Relaxed crystal structures

RuB2 (Pmmn), relaxed in PBEsol:
{"group": "Pmmn", "origin": 2, "cell": {"a": 2.85, "b": 4.625, "c": 4.023}, "sites": [["Ru", "2a", 0.25, 0.25, 0.1513], ["B", "4e", 0.25, 0.0538, 0.6374]]}

RuIn2 (P4/mmm), relaxed in r2SCAN:
{"group": "P4/mmm", "cell": {"a": 4.556, "c": 3.045}, "sites": [["Ru", "1a", 0, 0, 0], ["In", "2e", 0, 0.5, 0.5]]}

RuIn2 (Fddd), relaxed in r2SCAN:
{"group": "Fddd", "origin": 1, "cell": {"a": 8.857, "b": 5.219, "c": 9.505}, "sites": [["Ru", "8a", 0, 0, 0], ["In", "16e", 0.3241, 0, 0]]}

RuRh2 (I4/mmm), relaxed in r2SCAN:
{"group": "I4/mmm", "cell": {"a": 2.68, "c": 11.403}, "sites": [["Ru", "2a", 0, 0, 0], ["Rh", "4e", 0, 0, 0.3372]]}
